Relaxed point defects in LiSGe (R-3m)

Each is one defect in a periodic cell, named by the atoms that it adds and removes. Nearby atoms may have rearranged, and its site needn't be the most stable one. Unless it was free, the lattice is the bulk crystal's, which may come from another functional.

One Ge vacancy (Ge15Li16S16, charge +2), loosely relaxed in r2SCAN:
47
Lattice="6.1583 -1.1852 -8.2962 -2.0528 5.9259 -8.2962 8.2111 7.111 0" pbc="T T T"
Li 10.246 10.648 -15.528
S 6.134 5.914 -15.023
S 8.211 9.473 -15.031
Ge 2.1 5.873 -12.823
Ge 6.147 5.88 -12.822
Ge 8.187 9.449 -12.805
Ge 12.327 9.492 -12.836
S 4.077 4.729 -12.034
Ge 8.197 4.693 -12.028
Ge 6.11 8.273 -12.027
Ge 10.227 8.351 -12.031
Ge 8.2 11.827 -12.024
S 6.088 1.201 -9.801
S 8.188 4.772 -9.805
S 6.196 8.285 -9.796
S 10.312 8.272 -9.804
S 8.219 11.877 -9.798
Li 12.318 7.032 -9.355
Li 6.166 10.667 -9.371
Li 10.225 3.551 -9.341
Li 8.248 7.126 -9.319
Li 1.813 3.398 -9.203
Li 6.374 3.439 -9.192
Li 4.086 7.493 -9.19
Li 6.161 1.198 -7.18
Li 0.003 4.746 -7.19
Li 8.247 4.779 -7.154
Li 2.03 8.301 -7.153
Li 6.196 8.298 -7.161
Li 10.303 8.279 -7.171
S 2.074 3.559 -6.756
Li 4.123 4.757 -6.814
S 4.11 7.121 -6.758
S 4.152 -0.025 -6.727
S 6.172 3.572 -6.749
S 8.242 7.139 -6.729
S 6.157 10.694 -6.74
Ge 2.106 3.494 -4.514
Ge 6.183 3.565 -4.506
Ge 4.119 7.136 -4.514
Ge 8.236 7.144 -4.502
Ge 4.152 2.346 -3.73
Ge -0.001 2.419 -3.73
Ge 6.147 5.945 -3.738
S 4.026 2.358 -1.506
S 6.143 5.868 -1.512
Li 1.972 1.188 -1.051

One Ge vacancy (Ge15Li16S16, charge -2), loosely relaxed in r2SCAN:
47
Lattice="6.1583 -1.1852 -8.2962 -2.0528 5.9259 -8.2962 8.2111 7.111 0" pbc="T T T"
Li 10.268 10.652 -15.551
S 6.132 5.933 -15.083
S 8.21 9.481 -15.04
Ge 2.626 5.576 -12.768
Ge 5.678 5.74 -12.802
Ge 8.188 9.473 -12.764
Ge 12.185 9.948 -12.803
Ge 8.083 4.723 -12.086
Ge 6.134 8.188 -12.091
Ge 10.315 8.35 -12.081
Ge 8.409 11.905 -12.086
S 4.047 4.754 -9.867
S 6.156 1.218 -9.848
S 8.188 4.726 -9.831
S 6.136 8.313 -9.825
S 10.257 8.263 -9.812
S 8.224 11.838 -9.842
Li 10.263 3.542 -9.375
Li 2.126 3.55 -9.423
Li 6.037 3.628 -9.434
Li 4.119 7.02 -9.406
Li 8.186 7.116 -9.39
Li 12.346 7.107 -9.308
Li 6.162 10.678 -9.339
Li 4.088 4.751 -7.445
Li 6.172 1.23 -7.269
Li 8.198 4.733 -7.23
Li 0.017 4.758 -7.247
Li 2.026 8.286 -7.165
Li 6.127 8.325 -7.202
Li 10.332 8.276 -7.194
S 8.223 7.131 -6.764
S 6.171 10.691 -6.775
S 4.196 -0.044 -6.731
S 2.068 3.536 -6.743
S 6.147 3.581 -6.743
S 4.094 7.117 -6.74
Ge 2.088 3.499 -4.507
Ge 6.184 3.55 -4.492
Ge 4.056 7.128 -4.5
Ge 8.253 7.213 -4.518
Ge 4.197 2.194 -3.765
Ge -0.108 2.522 -3.794
Ge 6.158 5.947 -3.796
S 4.101 2.353 -1.528
S 6.151 5.928 -1.544
Li 2.035 1.164 -1.025

One Ge vacancy (Ge15Li16S16, charge -4), loosely relaxed in r2SCAN:
47
Lattice="6.1583 -1.1852 -8.2962 -2.0528 5.9259 -8.2962 8.2111 7.111 0" pbc="T T T"
Li 10.292 10.696 -15.522
S 6.152 5.928 -15.092
S 8.223 9.481 -15.049
Ge 4.135 2.839 -12.785
Ge 2.551 5.62 -12.776
Ge 5.7 5.653 -12.772
Ge 8.192 9.477 -12.76
Ge 8.049 4.812 -12.097
Ge 6.13 8.146 -12.105
Ge 10.356 8.395 -12.119
S 6.175 1.178 -9.848
S 4.111 4.734 -9.788
S 8.213 4.737 -9.81
S 6.131 8.294 -9.824
S 10.244 8.298 -9.837
S 8.195 11.825 -9.841
Li 10.253 3.538 -9.381
Li 2.13 3.6 -9.414
Li 6.079 3.582 -9.422
Li 4.081 7.01 -9.423
Li 8.19 7.111 -9.38
Li 12.327 7.133 -9.301
Li 6.15 10.67 -9.338
Li 4.11 4.738 -7.405
Li 6.151 1.183 -7.27
Li 0.007 4.753 -7.265
Li 8.207 4.734 -7.233
Li 2.04 8.277 -7.205
Li 6.155 8.318 -7.199
Li 10.303 8.323 -7.197
S 4.108 0.008 -6.825
S 8.221 7.113 -6.768
S 6.172 10.669 -6.812
S 2.059 3.575 -6.724
S 6.17 3.556 -6.726
S 4.113 7.119 -6.734
Ge 6.177 3.527 -4.46
Ge 4.056 7.134 -4.473
Ge 8.25 7.116 -4.487
Ge 2.108 3.56 -4.448
Ge 4.117 2.233 -3.807
Ge -0.101 2.46 -3.836
Ge 6.138 5.951 -3.81
Ge 10.382 5.992 -3.827
S 4.096 2.371 -1.515
S 6.142 5.933 -1.542
Li 2.048 1.155 -1.028

One Ge vacancy (Ge15Li16S16, charge +1, atomic moments summing to 0.6 μB), loosely relaxed in r2SCAN:
47
Lattice="6.1583 -1.1852 -8.2962 -2.0528 5.9259 -8.2962 8.2111 7.111 0" pbc="T T T"
Li 10.237 10.65 -15.522
S 6.13 5.917 -15.038
S 8.205 9.462 -15.039
Ge 1.989 5.833 -12.783
Ge 6.12 5.854 -12.787
Ge 8.199 9.484 -12.803
Ge 12.227 9.454 -12.795
Ge 8.199 4.699 -12.072
Ge 6.189 8.254 -12.04
Ge 10.195 8.278 -12.038
S 3.619 4.47 -11.799
S 6.105 1.17 -9.811
S 8.243 4.8 -9.83
S 6.205 8.313 -9.792
S 10.308 8.292 -9.805
S 8.262 11.866 -9.805
Li 2.073 3.538 -9.482
Li 10.256 3.57 -9.36
Li 12.31 7.039 -9.353
Li 6.207 10.685 -9.38
Li 8.243 7.147 -9.323
Li 6.567 3.348 -9.154
Li 4.075 7.635 -9.161
Li 0.014 4.745 -7.199
Li 8.258 4.8 -7.154
Li 6.225 8.33 -7.168
Li 10.315 8.315 -7.201
Li 6.151 1.194 -7.13
Li 2.018 8.277 -7.064
Li 4.136 4.77 -6.852
S 2.086 3.576 -6.792
S 6.182 3.585 -6.754
S 4.136 7.133 -6.765
S 4.15 -0.038 -6.7
S 8.263 7.154 -6.733
S 6.146 10.73 -6.707
Ge 2.131 3.495 -4.538
Ge 6.245 3.536 -4.496
Ge 4.096 7.087 -4.511
Ge 8.165 7.159 -4.499
Ge -0.022 2.45 -3.752
Ge 6.134 5.92 -3.752
Ge 4.175 2.322 -3.749
Ge 10.164 5.934 -3.738
S 4.003 2.391 -1.52
S 6.177 5.874 -1.516
Li 1.991 1.169 -1.013

One Ge vacancy (Ge15Li16S16, charge -1, atomic moments summing to 0.6 μB), relaxed in r2SCAN:
47
Lattice="6.1583 -1.1852 -8.2962 -2.0528 5.9259 -8.2962 8.2111 7.111 0" pbc="T T T"
Li 10.262 10.656 -15.546
S 8.2 9.479 -15.055
S 6.115 5.912 -15.047
Ge 2.478 5.706 -12.79
Ge 5.761 5.727 -12.79
Ge 8.179 9.468 -12.798
Ge 12.27 9.866 -12.799
Ge 8.116 4.718 -12.064
Ge 6.111 8.192 -12.06
Ge 10.309 8.37 -12.074
Ge 8.361 11.886 -12.078
S 4.062 4.755 -9.899
S 6.167 1.21 -9.839
S 8.189 4.723 -9.826
S 6.133 8.285 -9.81
S 10.273 8.278 -9.824
S 8.218 11.835 -9.842
Li 10.266 3.546 -9.38
Li 2.127 3.568 -9.427
Li 6.038 3.62 -9.445
Li 4.084 7.024 -9.398
Li 8.205 7.117 -9.386
Li 12.349 7.108 -9.321
Li 6.152 10.678 -9.332
Li 4.095 4.748 -7.466
Li 6.17 1.238 -7.265
Li 0.034 4.731 -7.253
Li 8.189 4.733 -7.225
Li 2.029 8.279 -7.168
Li 6.134 8.306 -7.189
Li 10.325 8.277 -7.199
S 2.078 3.531 -6.755
S 6.136 3.579 -6.753
S 8.231 7.128 -6.764
S 6.171 10.695 -6.76
S 4.183 -0.029 -6.743
S 4.088 7.11 -6.75
Ge 2.096 3.504 -4.531
Ge 6.176 3.572 -4.514
Ge 4.066 7.137 -4.517
Ge 8.261 7.196 -4.526
Ge -0.057 2.485 -3.775
Ge 6.171 5.952 -3.774
Ge 4.178 2.247 -3.75
S 4.084 2.359 -1.518
S 6.155 5.933 -1.529
Li 2.031 1.155 -1.02

One Ge vacancy (Ge15Li16S16, charge -3, atomic moments summing to 0.7 μB), relaxed in r2SCAN:
47
Lattice="6.1583 -1.1852 -8.2962 -2.0528 5.9259 -8.2962 8.2111 7.111 0" pbc="T T T"
Li 10.282 10.67 -15.536
S 6.145 5.928 -15.092
S 8.218 9.479 -15.043
Ge 2.55 5.623 -12.778
Ge 5.688 5.696 -12.789
Ge 8.189 9.472 -12.762
Ge 12.263 9.955 -12.799
Ge 8.062 4.768 -12.095
Ge 6.136 8.163 -12.097
Ge 10.339 8.369 -12.102
Ge 8.361 11.904 -12.104
S 6.167 1.196 -9.847
S 4.083 4.743 -9.819
S 8.202 4.733 -9.823
S 6.133 8.303 -9.825
S 10.251 8.282 -9.826
S 8.208 11.83 -9.843
Li 10.256 3.542 -9.378
Li 2.129 3.577 -9.422
Li 6.061 3.604 -9.427
Li 4.098 7.014 -9.417
Li 8.189 7.115 -9.383
Li 12.336 7.119 -9.298
Li 6.154 10.672 -9.337
Li 4.104 4.744 -7.421
Li 6.165 1.205 -7.27
Li 0.015 4.754 -7.259
Li 8.204 4.732 -7.235
Li 2.036 8.279 -7.189
Li 6.145 8.319 -7.201
Li 10.316 8.301 -7.195
S 4.148 -0.017 -6.78
S 8.225 7.119 -6.763
S 6.176 10.677 -6.798
S 2.066 3.555 -6.73
S 6.161 3.565 -6.731
S 4.106 7.117 -6.736
Ge 2.096 3.525 -4.477
Ge 6.188 3.543 -4.474
Ge 4.053 7.127 -4.485
Ge 8.256 7.17 -4.5
Ge 4.162 2.226 -3.781
Ge -0.109 2.493 -3.812
Ge 6.149 5.951 -3.803
S 4.096 2.363 -1.52
S 6.147 5.93 -1.544
Li 2.041 1.157 -1.024

One interstitial Ge atom (Ge17Li16S16, charge +2), relaxed in r2SCAN:
49
Lattice="6.1583 -1.1852 -8.2962 -2.0528 5.9259 -8.2962 8.2111 7.111 0" pbc="T T T"
Li 10.46 10.667 -15.561
S 6.271 6.134 -15.061
Ge 12.437 9.534 -12.858
Ge 8.27 9.552 -12.875
Ge 2.159 5.999 -12.843
Ge 6.326 6.037 -12.833
Ge 4.244 4.858 -12.187
Ge 10.299 8.311 -12.186
Ge 8.27 4.754 -12.092
Ge 6.225 8.383 -12.056
Ge 2.146 3.639 -10.508
S 4.231 4.722 -9.874
S 8.24 4.673 -9.862
S 2.179 8.302 -9.861
S 6.251 1.114 -9.829
S 6.298 8.388 -9.797
S 10.265 8.393 -9.837
S 8.279 11.845 -9.819
Li 8.216 6.988 -9.454
Li 10.324 3.559 -9.41
Li 4.221 7.156 -9.364
Li 6.055 10.744 -9.436
Li 6.263 3.452 -9.319
Li 12.378 7.188 -9.336
Li 8.359 9.534 -7.976
Li 8.316 4.845 -7.264
Li 2.146 8.463 -7.265
Li 6.278 1.341 -7.198
Li 4.118 4.73 -7.229
Li 6.078 8.215 -7.18
Li 0.144 5.001 -7.073
Li 10.556 8.221 -7.078
S 4.36 -0.03 -6.775
S 2.064 3.509 -6.812
S 6.249 3.704 -6.775
S 10.395 3.708 -6.799
S 4.051 7.099 -6.785
S 8.321 7.257 -6.829
S 6.386 10.634 -6.825
Ge 2.115 3.568 -4.559
Ge 4.163 7.087 -4.553
Ge 8.225 7.204 -4.564
Ge 6.24 3.604 -4.543
Ge 10.27 6.028 -3.863
Ge 0.057 2.436 -3.75
Ge 4.166 2.439 -3.795
Ge 6.198 5.973 -3.8
S 6.139 6.049 -1.569
Li 2.197 1.244 -1.031

One interstitial Ge atom (Ge17Li16S16, charge -2), loosely relaxed in r2SCAN:
49
Lattice="6.1583 -1.1852 -8.2962 -2.0528 5.9259 -8.2962 8.2111 7.111 0" pbc="T T T"
Li 10.423 10.688 -15.478
S 6.384 6.153 -15.415
Ge 6.416 5.873 -13.219
Ge 12.279 9.291 -13.049
Ge 7.912 9.242 -12.876
Ge 5.288 4.024 -12.193
Ge 8.396 4.817 -12.151
Ge 10.16 8.352 -12.102
Ge 8.268 11.633 -12.119
Ge 5.345 7.62 -11.797
Ge 3.847 5.686 -11.358
S 6.06 1.14 -9.879
S 8.135 4.759 -9.897
S 8.063 11.856 -9.878
S 6.265 8.248 -9.845
S 10.29 8.337 -9.831
Li 5.877 3.64 -9.565
Li 6.073 10.599 -9.471
Li 10.183 3.584 -9.351
Li 8.306 7.07 -9.396
Li 12.276 7.066 -9.362
S 3.684 4.871 -9.292
Li 1.785 3.516 -9.25
Li 4.14 7.222 -9.11
Li 6.271 1.276 -7.313
Li 8.276 4.74 -7.289
Li 6.267 8.185 -7.294
Li 2.237 8.504 -7.304
Li -0.014 4.874 -7.249
Li 10.409 8.312 -7.169
Li 4.09 4.852 -6.979
S 6.241 10.532 -7.003
S 6.204 3.617 -6.764
S 10.393 3.697 -6.838
S 8.336 7.091 -6.792
S 2.027 3.592 -6.694
S 4.176 7.223 -6.658
S 4.323 0.009 -6.65
Ge 6.019 3.474 -4.528
Ge 1.81 3.619 -4.458
Ge 8.35 6.941 -4.536
Ge 3.884 0.161 -4.426
Ge 4.328 7.172 -4.416
Ge -0.12 2.175 -3.839
Ge 3.831 2.528 -3.818
Ge 6.27 5.83 -3.782
S 4.112 2.416 -1.591
S 6.1 5.893 -1.537
Li 2.036 1.2 -1.26

One interstitial Ge atom (Ge17Li16S16, charge -4), relaxed in r2SCAN:
49
Lattice="6.1583 -1.1852 -8.2962 -2.0528 5.9259 -8.2962 8.2111 7.111 0" pbc="T T T"
Li 10.354 10.808 -15.518
S 8.36 9.556 -15.043
S 6.229 5.997 -14.939
Ge 12.313 9.539 -12.797
Ge 8.18 9.566 -12.795
Ge 5.975 6.052 -12.676
Ge 3.905 4.837 -12.179
Ge 10.223 8.281 -12.199
Ge 7.863 4.524 -12.074
Ge 6.018 8.48 -12.129
S 3.983 4.659 -9.922
S 10.217 8.208 -9.921
S 8.096 11.828 -9.856
S 6.097 1.219 -9.834
S 8.126 4.786 -9.798
S 6.088 8.351 -9.85
Li 1.95 3.477 -9.502
Li 8.112 7.133 -9.532
Li 6.066 3.61 -9.401
Li 12.297 7.116 -9.395
S 1.829 8.089 -9.271
Li 6.093 10.665 -9.338
Li 4.021 6.953 -9.153
Li 10.281 8.325 -7.47
Li 8.465 4.885 -7.354
Li 6.305 1.309 -7.213
S 2.028 3.623 -7.162
Li 0.039 4.832 -7.165
Li 6.196 8.362 -7.201
S 6.489 3.678 -6.965
Li 2.217 8.295 -6.998
Li 4.184 4.612 -6.905
S 4.223 0.145 -6.809
S 8.243 7.21 -6.767
S 6.203 10.727 -6.786
S 4.276 7.026 -6.691
Ge 2.403 2.497 -5.155
Ge 6.282 3.973 -4.742
Ge 3.926 0.178 -4.482
Ge 8.219 7.435 -4.494
Ge 3.903 6.974 -4.429
Ge 3.943 4.003 -4.074
Ge 0.165 2.708 -3.818
Ge 10.124 6.021 -3.821
Ge 6.191 6.236 -3.776
Ge 4.917 1.982 -3.008
S 6.125 5.917 -1.522
Li 3.983 4.548 -1.389
Li 1.847 1.096 -0.953

One interstitial Ge atom (Ge17Li16S16, charge +1, atomic moments summing to 0.5 μB), loosely relaxed in r2SCAN:
49
Lattice="6.1583 -1.1852 -8.2962 -2.0528 5.9259 -8.2962 8.2111 7.111 0" pbc="T T T"
Li 10.461 10.669 -15.555
S 6.287 6.13 -15.068
Ge 8.271 9.562 -12.86
Ge 2.221 6.008 -12.815
Ge 6.359 6.066 -12.83
Ge 12.423 9.562 -12.841
Ge 4.333 4.877 -12.191
Ge 10.286 8.264 -12.187
Ge 8.258 4.715 -12.098
Ge 6.239 8.407 -12.062
Ge 2.15 3.663 -10.513
S 4.268 4.73 -9.878
S 8.237 4.683 -9.857
S 2.174 8.296 -9.869
S 6.244 1.112 -9.826
S 6.296 8.397 -9.792
S 10.256 8.416 -9.823
S 8.234 11.845 -9.814
Li 8.224 7.004 -9.468
Li 10.315 3.553 -9.416
Li 4.227 7.152 -9.38
Li 6.043 10.753 -9.436
Li 6.271 3.444 -9.329
Li 12.366 7.194 -9.335
Li 8.352 9.537 -7.995
Li 8.322 4.847 -7.257
Li 2.161 8.461 -7.261
Li 6.282 1.331 -7.188
Li 4.111 4.722 -7.23
Li 6.079 8.222 -7.166
Li 0.132 4.992 -7.066
Li 10.547 8.219 -7.073
S 4.359 -0.025 -6.767
S 2.058 3.504 -6.817
S 6.249 3.698 -6.774
S 10.401 3.702 -6.8
S 4.061 7.086 -6.799
S 8.318 7.259 -6.832
S 6.39 10.634 -6.83
Ge 2.089 3.539 -4.555
Ge 4.109 7.05 -4.553
Ge 8.214 7.198 -4.553
Ge 6.23 3.61 -4.535
Ge 10.286 6.036 -3.865
Ge 0.045 2.424 -3.76
Ge 4.183 2.451 -3.813
Ge 6.167 5.969 -3.811
S 6.117 6.049 -1.567
Li 2.188 1.234 -1.042

One interstitial Ge atom (Ge17Li16S16, charge -1, atomic moments summing to 0.5 μB), loosely relaxed in r2SCAN:
49
Lattice="6.1583 -1.1852 -8.2962 -2.0528 5.9259 -8.2962 8.2111 7.111 0" pbc="T T T"
Li 10.414 10.706 -15.488
S 6.424 6.181 -15.416
Ge 6.527 5.888 -13.234
Ge 12.332 9.132 -13.042
Ge 7.925 9.207 -12.876
Ge 5.112 4.097 -12.428
Ge 8.401 4.743 -12.1
Ge 10.158 8.311 -12.088
Ge 8.269 11.599 -12.105
Ge 5.404 7.603 -11.802
Ge 3.837 5.703 -11.325
S 6.039 1.205 -9.874
S 8.046 4.765 -9.88
S 8.04 11.883 -9.878
S 6.228 8.246 -9.826
S 10.265 8.323 -9.827
Li 5.802 3.665 -9.547
Li 6.061 10.6 -9.463
Li 8.272 7.081 -9.381
Li 12.271 7.082 -9.359
Li 1.74 3.502 -9.271
Li 10.146 3.626 -9.331
S 3.647 4.866 -9.284
Li 4.083 7.241 -9.103
Li 6.3 1.292 -7.301
Li 8.276 4.761 -7.261
Li -0.021 4.885 -7.256
Li 6.257 8.18 -7.301
Li 2.276 8.55 -7.304
Li 10.421 8.324 -7.177
Li 4.112 4.843 -6.982
S 6.217 10.529 -6.98
S 6.215 3.626 -6.754
S 10.393 3.729 -6.815
S 8.336 7.123 -6.79
S 4.338 0.028 -6.67
S 2.019 3.606 -6.711
S 4.176 7.214 -6.649
Ge 8.375 6.912 -4.551
Ge 3.903 0.116 -4.453
Ge 6.081 3.473 -4.526
Ge 1.891 3.558 -4.49
Ge 4.321 7.12 -4.422
Ge -0.021 2.14 -3.808
Ge 3.906 2.486 -3.825
Ge 6.281 5.834 -3.753
S 4.094 2.471 -1.591
S 6.087 5.912 -1.52
Li 2.034 1.233 -1.252

One interstitial Ge atom (Ge17Li16S16, charge -3, atomic moments summing to 0.6 μB), loosely relaxed in r2SCAN:
49
Lattice="6.1583 -1.1852 -8.2962 -2.0528 5.9259 -8.2962 8.2111 7.111 0" pbc="T T T"
Li 10.309 10.856 -15.502
S 6.215 6.01 -14.976
S 8.356 9.539 -15.036
Ge 8.012 9.524 -12.802
Ge 12.331 9.509 -12.814
Ge 6.073 5.943 -12.73
Ge 3.996 4.762 -12.163
Ge 10.161 8.493 -12.151
Ge 8.32 4.63 -12.053
Ge 5.825 8.388 -12.101
S 3.997 4.663 -9.906
S 10.226 8.207 -9.906
S 8.087 11.796 -9.884
S 6.095 1.197 -9.825
S 8.168 4.762 -9.783
S 6.069 8.335 -9.833
Li 1.951 3.487 -9.48
Li 8.113 7.13 -9.482
Li 6.089 3.611 -9.427
Li 12.305 7.09 -9.393
Li 6.074 10.658 -9.363
S 1.886 8.007 -9.283
Li 4.087 6.954 -9.119
Li 10.23 8.339 -7.499
Li 8.483 4.886 -7.346
Li 6.296 1.35 -7.2
Li -0.024 4.848 -7.198
Li 6.171 8.397 -7.223
S 1.963 3.655 -7.147
S 6.46 3.731 -6.953
Li 2.213 8.288 -7.006
Li 4.134 4.619 -6.946
S 4.206 0.209 -6.772
S 8.208 7.215 -6.782
S 6.153 10.762 -6.785
S 4.272 7.053 -6.661
Ge 2.326 2.446 -5.219
Ge 6.195 4.086 -4.756
Ge 3.987 0.046 -4.467
Ge 8.268 7.399 -4.515
Ge 4.071 7.29 -4.416
Ge 3.874 3.863 -4.099
Ge 0.142 2.643 -3.807
Ge 10.126 5.965 -3.842
Ge 6.226 6.32 -3.753
Ge 4.893 1.912 -3.03
S 6.094 5.89 -1.53
Li 3.99 4.496 -1.301
Li 1.862 1.07 -1.008

One interstitial Ge atom (Ge17Li16S16, charge -5, atomic moments summing to 0.5 μB), loosely relaxed in r2SCAN:
49
Lattice="6.1583 -1.1852 -8.2962 -2.0528 5.9259 -8.2962 8.2111 7.111 0" pbc="T T T"
Li 10.343 10.801 -15.525
S 8.342 9.552 -15.05
S 6.274 5.999 -14.938
Ge 8.228 9.538 -12.786
Ge 12.324 9.545 -12.796
Ge 5.891 5.998 -12.686
Ge 3.786 4.832 -12.234
Ge 10.256 8.216 -12.216
Ge 6.055 8.434 -12.126
Ge 7.658 4.382 -11.945
S 3.983 4.65 -9.965
S 10.228 8.178 -9.921
S 8.12 11.807 -9.882
S 6.132 1.199 -9.795
S 6.062 8.317 -9.833
S 8.148 4.777 -9.732
Li 1.961 3.457 -9.533
Li 8.117 7.139 -9.497
Li 6.062 3.605 -9.365
Li 12.317 7.093 -9.405
S 1.882 8.098 -9.279
Li 6.108 10.649 -9.35
Li 4.027 6.932 -9.152
Li 10.32 8.346 -7.483
Li 8.43 4.9 -7.273
Li 6.347 1.313 -7.232
S 1.987 3.67 -7.196
Li -0.013 4.848 -7.234
Li 6.21 8.361 -7.186
Li 2.268 8.29 -6.986
S 6.458 3.675 -6.93
Li 4.161 4.597 -6.906
S 4.271 0.136 -6.839
S 6.189 10.722 -6.806
S 4.314 7 -6.717
S 8.273 7.254 -6.748
Ge 2.461 2.511 -5.196
Ge 6.317 3.988 -4.69
Ge 3.804 0.187 -4.532
Ge 8.207 7.602 -4.45
Ge 3.85 6.801 -4.437
Ge 3.931 4.045 -4.1
Ge 10.012 6.014 -3.855
Ge 6.213 6.313 -3.773
Ge 0.317 3.043 -3.739
Ge 4.881 1.968 -3.073
S 6.138 5.897 -1.51
Li 4.012 4.558 -1.375
Li 1.905 1.086 -0.995

One interstitial S atom (Ge16Li16S17, charge +2), loosely relaxed in r2SCAN:
49
Lattice="6.1583 -1.1852 -8.2962 -2.0528 5.9259 -8.2962 8.2111 7.111 0" pbc="T T T"
Li 10.484 10.642 -15.536
S 6.268 6.038 -15.055
S 8.425 9.542 -15.056
Ge 2.092 5.742 -12.859
Ge 6.116 6.025 -12.829
Ge 8.313 9.456 -12.831
Ge 12.392 9.468 -12.774
Ge 8.19 11.801 -12.053
Ge 4.15 4.711 -12.001
Ge 8.145 4.978 -12.024
Ge 6.228 8.339 -12.028
Ge 10.302 8.306 -12.019
S 4.026 4.762 -9.763
S 8.081 4.755 -9.813
S 6.045 8.268 -9.81
S 10.185 8.283 -9.787
S 8.162 11.834 -9.825
S 5.995 1.085 -9.716
Li 1.991 3.534 -9.397
Li 6.066 3.473 -9.367
Li 10.172 3.611 -9.44
Li 3.937 7.161 -9.375
Li 6.119 10.622 -9.386
Li 12.172 7 -9.349
Li 8.104 7.123 -9.347
Li -0.059 5.001 -7.352
Li 8.469 4.766 -7.258
Li 4.778 5.037 -7.321
Li 6.237 1.174 -7.208
Li 10.255 7.975 -7.247
Li 2.117 8.415 -7.205
Li 6.194 8.352 -7.229
S 4.212 -0.047 -6.775
S 6.527 3.51 -6.814
S 4.135 7.219 -6.766
S 8.142 7.044 -6.747
S 6.379 10.673 -6.709
S 1.516 3.248 -6.622
S 3.457 3.423 -5.743
Ge 6.375 3.603 -4.593
Ge 8.224 7.022 -4.531
Ge 4.144 7.145 -4.534
Ge 1.627 3.826 -4.369
Ge 4.475 2.138 -3.883
Ge 6.131 5.925 -3.763
Ge -0.078 2.223 -3.618
S 3.898 2.477 -1.786
S 6.097 5.851 -1.544
Li 1.953 1.175 -1.132

One interstitial S atom (Ge16Li16S17, charge -2), relaxed in r2SCAN:
49
Lattice="6.1583 -1.1852 -8.2962 -2.0528 5.9259 -8.2962 8.2111 7.111 0" pbc="T T T"
Li 10.293 10.724 -15.372
S 6.167 5.92 -15.065
S 8.222 9.525 -14.969
Ge 5.878 5.833 -12.821
Ge 12.478 9.273 -12.773
Ge 1.947 5.896 -12.715
Ge 8.27 9.29 -12.719
Ge 7.847 4.574 -12.175
Ge 3.901 4.543 -12.098
Ge 10.351 8.136 -12.075
Ge 6.075 8.216 -12.121
Ge 8.21 11.686 -12.068
S 8.207 4.752 -9.956
S 6.135 1.11 -9.856
S 4.09 4.666 -9.856
S 5.983 8.233 -9.857
S 10.142 8.208 -9.811
S 8.247 11.793 -9.813
Li 3.895 7.054 -9.461
Li 6.19 3.508 -9.43
Li 8.046 7.084 -9.449
Li 2.062 3.46 -9.341
Li 6.274 10.548 -9.294
Li 12.27 7.168 -9.064
Li 8.29 4.742 -7.443
Li 1.981 8.436 -7.404
Li 6.116 8.285 -7.251
Li 6.198 1.208 -7.163
Li 0.007 4.734 -7.208
Li 4.123 4.735 -7.238
Li 10.207 8.276 -7.15
S 6.213 3.589 -6.95
S 4.006 7.156 -6.97
S 2.06 3.544 -6.792
S 8.16 7.087 -6.782
S 4.105 0.073 -6.672
S 6.186 10.638 -6.718
Ge 6.791 4.158 -4.831
Ge 3.53 7.131 -4.801
Ge 2.17 3.39 -4.526
Ge 8.12 6.65 -4.548
S 4.819 5.399 -3.996
Ge 0.153 2.094 -3.832
Ge 4.397 2.395 -3.81
Ge 6.12 7.08 -3.055
S 3.96 2.417 -1.549
Li 4.242 4.82 -1.488
Li 1.998 1.12 -1.097
S 6.385 5.899 -1.14

One interstitial S atom (Ge16Li16S17, charge -4), loosely relaxed in r2SCAN:
49
Lattice="6.1583 -1.1852 -8.2962 -2.0528 5.9259 -8.2962 8.2111 7.111 0" pbc="T T T"
Li 10.372 10.802 -15.487
S 6.233 5.888 -15.047
Ge 7.816 9.49 -12.937
Ge 5.809 5.805 -12.817
Ge 9.785 6.217 -12.779
Ge 12.277 9.131 -12.805
Ge 1.997 5.72 -12.705
Ge 3.94 4.363 -12.157
Ge 7.916 4.733 -12.152
Ge 9.91 8.562 -12.133
Ge 4.995 7.886 -11.845
S 6.13 1.148 -9.901
S 4.095 4.605 -9.903
S 8.212 4.748 -9.91
S 10.136 8.322 -9.858
S 8.146 11.767 -9.857
S 6.035 8.235 -9.828
S 1.935 8.213 -9.718
Li 8.115 7.107 -9.463
Li 6.202 3.525 -9.383
Li 6.074 10.628 -9.381
Li 2.043 3.553 -9.302
Li 3.968 6.968 -9.275
Li 12.243 7.26 -9.276
Li 8.401 4.775 -7.436
Li 6.247 1.108 -7.265
Li 6.109 8.324 -7.266
Li 2.087 8.4 -7.265
Li 10.263 8.351 -7.183
Li 0.109 4.693 -7.109
S 6.463 3.418 -6.976
S 10.437 3.656 -6.865
S 2.213 3.585 -6.753
S 8.211 7.161 -6.824
S 6.232 10.686 -6.783
S 4.13 0.09 -6.677
S 4.104 7.16 -6.692
Li 4.412 4.702 -6.595
Ge 7.28 3.966 -4.877
Ge 8.192 7.116 -4.541
Ge 2.281 3.526 -4.436
S 5.126 4.773 -4.212
Ge 0.149 2.377 -3.892
Ge 10.149 5.856 -3.84
Ge 4.554 2.049 -3.628
Ge 5.85 6.791 -3.515
Li 4.2 4.711 -1.536
S 6.178 6.106 -1.358
Li 1.964 1.086 -1.126
